Relaxed structures: F-43m ZnTe(110) on Immm K2PtS2(011)

4 cells of ZnTe(110) on 5 of K2PtS2(011), with [001] along [11-1]; the film is strained by +2.6% and −1.9% in the plane and −0.1% along its normal. The learned potential PET-MAD placed the film on the substrate, for up to three pairs of terminations. DFT then relaxed up to 6 Å on each side of the interface, with the rest of the substrate held and the rest of the film rigid, and the same atoms of each slab alone.

The interface (40 K, 20 Pt, 40 S, 36 Te and 36 Zn atoms), relaxed in r2SCAN+rVV10:
172
Lattice="1.8051 5.8401 0 -16.2456 5.8401 0 0 0 53.76" pbc="T T F"
K -0.001 1.288 6.732
K -12.636 7.128 6.732
K -9.026 7.128 6.732
K -5.416 7.128 6.732
K -1.806 7.128 6.732
S -9.029 3.858 7.098
S -5.419 3.858 7.098
S -1.809 3.858 7.098
S -14.444 9.698 7.098
S -10.834 9.698 7.098
Pt -10.836 4.74 8.343
Pt -7.226 4.74 8.343
Pt -3.615 4.74 8.343
Pt -0.005 4.74 8.343
Pt -12.641 10.58 8.343
S -12.639 5.673 9.568
S -9.029 5.673 9.568
S -5.419 5.673 9.568
S -1.809 5.673 9.568
S -14.445 11.513 9.568
K -5.416 2.476 10.1
K -1.806 2.476 10.1
K -14.442 8.316 10.1
K -10.831 8.316 10.1
K -7.221 8.316 10.1
K -14.441 5.433 12.22
K -10.83 5.433 12.22
K -7.22 5.433 12.22
K -3.61 5.433 12.22
K 0 5.433 12.22
S -3.61 2.225 12.726
S 0 2.225 12.726
S -12.635 8.065 12.726
S -9.025 8.065 12.726
S -5.415 8.065 12.726
Pt -5.415 3.152 13.95
Pt -1.805 3.152 13.95
Pt -14.441 8.993 13.95
Pt -10.83 8.993 13.95
Pt -7.22 8.993 13.95
S -10.83 4.08 15.173
S -7.22 4.08 15.173
S -3.61 4.08 15.173
S 0 4.08 15.173
S -12.635 9.92 15.173
K 0 0.871 15.679
K -12.636 6.712 15.679
K -9.025 6.712 15.679
K -5.415 6.712 15.679
K -1.805 6.712 15.679
K -9.025 3.857 17.843
K -5.415 3.857 17.843
K -1.805 3.857 17.843
K -14.441 9.697 17.843
K -10.83 9.697 17.843
S -1.805 0.648 18.349
S -14.441 6.489 18.349
S -10.83 6.489 18.349
S -7.22 6.489 18.349
S -3.61 6.489 18.349
Pt -3.61 1.576 19.573
Pt 0 1.576 19.573
Pt -12.636 7.416 19.573
Pt -9.025 7.416 19.573
Pt -5.415 7.416 19.573
S -5.415 2.504 20.797
S -1.805 2.504 20.797
S -14.441 8.344 20.797
S -10.83 8.344 20.797
S -7.22 8.344 20.797
K -10.83 5.135 21.303
K -7.22 5.135 21.303
K -3.61 5.135 21.303
K 0 5.135 21.303
K -12.636 10.976 21.303
K -0.024 2.236 23.407
K -12.618 8.119 23.372
K -3.627 2.226 23.494
K -8.999 8.14 23.474
K -5.411 8.057 23.514
S -14.482 10.7 23.832
S -12.57 4.881 23.867
S -1.92 4.901 23.999
S -8.904 4.967 24.044
S -5.44 4.905 24.156
Pt -14.443 5.803 25.014
Pt -0.011 5.768 25.132
Pt -10.819 5.878 25.128
Pt -3.598 5.787 25.387
Pt -7.221 5.865 25.408
S -12.682 6.79 26.218
S 0.025 0.799 26.3
S -9.099 6.875 26.433
S -1.725 6.601 26.541
K -14.455 9.275 26.631
K -1.74 3.311 26.813
S -5.371 6.666 26.77
K -5.38 3.326 26.882
K -10.898 9.465 26.86
K -9.083 3.559 26.954
Zn -5.294 6.157 29.132
Te -3.589 4.17 29.609
Te -7.771 5.425 29.613
Te -11.792 6.96 29.609
Te 0.409 2.688 29.687
Zn -1.161 4.668 30.253
Zn -9.337 7.344 30.268
Zn -13.378 8.832 30.399
Te -4.788 7.706 31.584
Zn -4.175 2.82 31.771
Zn -7.931 4.113 31.843
Zn 0.02 1.278 31.881
Zn -12.075 5.631 31.865
Te -0.705 6.517 31.937
Te -8.733 9.296 31.864
Te -12.826 10.816 31.923
Zn -5.128 6.422 33.899
Te 0.457 2.761 34.013
Te -3.649 4.196 33.976
Zn -1.128 4.915 34.006
Te -7.644 5.633 33.99
Te -11.709 7.116 34.011
Zn -9.173 7.808 34.007
Zn -13.258 9.276 34.032
Zn 0.048 1.259 36.139
Zn -4.014 2.719 36.139
Zn -8.075 4.179 36.139
Zn -12.136 5.639 36.139
Te -0.67 6.385 36.139
Te -4.731 7.845 36.139
Te -8.793 9.305 36.139
Te -12.854 10.765 36.139
Te 0.458 2.735 38.287
Te -3.603 4.195 38.287
Zn -1.08 4.909 38.287
Te -7.664 5.655 38.287
Zn -5.142 6.369 38.287
Te -11.726 7.115 38.287
Zn -9.203 7.829 38.287
Zn -13.265 9.289 38.287
Zn 0.048 1.259 40.436
Zn -4.014 2.719 40.436
Zn -8.075 4.179 40.436
Zn -12.136 5.639 40.436
Te -0.67 6.385 40.436
Te -4.731 7.845 40.436
Te -8.793 9.305 40.436
Te -12.854 10.765 40.436
Te 0.452 2.721 42.596
Te -3.61 4.181 42.596
Zn -1.083 4.898 42.555
Te -7.671 5.641 42.596
Zn -5.144 6.358 42.555
Te -11.732 7.101 42.596
Zn -9.206 7.818 42.555
Zn -13.267 9.278 42.555
Te -0.67 6.39 44.699
Te -4.731 7.85 44.699
Te -8.793 9.31 44.699
Te -12.854 10.77 44.699
Zn 0.05 1.272 44.797
Zn -4.011 2.732 44.797
Zn -8.073 4.192 44.797
Zn -12.134 5.652 44.797
Zn -1.212 4.457 46.326
Zn -5.274 5.917 46.326
Zn -9.335 7.377 46.326
Zn -13.396 8.837 46.326
Te 0.411 2.579 47.05
Te -3.65 4.04 47.05
Te -7.712 5.5 47.05
Te -11.773 6.96 47.05

The strained slab of F-43m ZnTe(110) alone (36 Te and 36 Zn atoms), relaxed in r2SCAN+rVV10:
72
Lattice="1.8051 5.8401 0 -16.2456 5.8401 0 0 0 30.72" pbc="T T F"
Te 0.41 2.584 6.596
Te -3.652 4.045 6.598
Te -7.712 5.505 6.595
Te -11.774 6.964 6.599
Zn -1.214 4.458 7.322
Zn -5.274 5.921 7.32
Zn -9.336 7.378 7.323
Zn -13.398 8.839 7.323
Zn 0.05 1.277 8.852
Zn -4.012 2.737 8.852
Zn -8.075 4.196 8.85
Zn -12.134 5.656 8.853
Te -0.671 6.393 8.949
Te -4.732 7.854 8.95
Te -8.793 9.313 8.951
Te -12.854 10.775 8.951
Te 0.451 2.727 11.051
Te -3.608 4.188 11.051
Zn -1.084 4.902 11.094
Te -7.671 5.646 11.051
Zn -5.145 6.364 11.094
Te -11.733 7.107 11.052
Zn -9.207 7.822 11.095
Zn -13.267 9.283 11.095
Zn 0.047 1.268 13.213
Zn -4.014 2.728 13.213
Zn -8.076 4.188 13.213
Zn -12.137 5.648 13.213
Te -0.67 6.394 13.213
Te -4.732 7.854 13.213
Te -8.793 9.314 13.213
Te -12.854 10.774 13.213
Te 0.458 2.744 15.362
Te -3.604 4.204 15.362
Zn -1.081 4.918 15.362
Te -7.665 5.664 15.362
Zn -5.142 6.378 15.362
Te -11.726 7.124 15.362
Zn -9.204 7.838 15.362
Zn -13.265 9.298 15.362
Zn 0.047 1.268 17.51
Zn -4.014 2.728 17.51
Zn -8.076 4.188 17.51
Zn -12.137 5.648 17.51
Te -0.67 6.394 17.511
Te -4.732 7.854 17.511
Te -8.793 9.314 17.511
Te -12.854 10.774 17.511
Zn -1.084 4.906 19.63
Zn -5.145 6.366 19.63
Zn -9.206 7.826 19.63
Zn -13.268 9.286 19.63
Te 0.451 2.73 19.67
Te -3.61 4.19 19.67
Te -7.672 5.65 19.67
Te -11.733 7.11 19.67
Te -0.67 6.398 21.774
Te -4.732 7.858 21.774
Te -8.793 9.319 21.774
Te -12.855 10.778 21.774
Zn 0.05 1.28 21.871
Zn -4.012 2.74 21.871
Zn -8.073 4.2 21.871
Zn -12.135 5.66 21.871
Zn -1.213 4.466 23.4
Zn -5.274 5.926 23.4
Zn -9.336 7.386 23.4
Zn -13.397 8.846 23.4
Te 0.411 2.588 24.125
Te -3.651 4.048 24.125
Te -7.712 5.508 24.125
Te -11.774 6.968 24.125
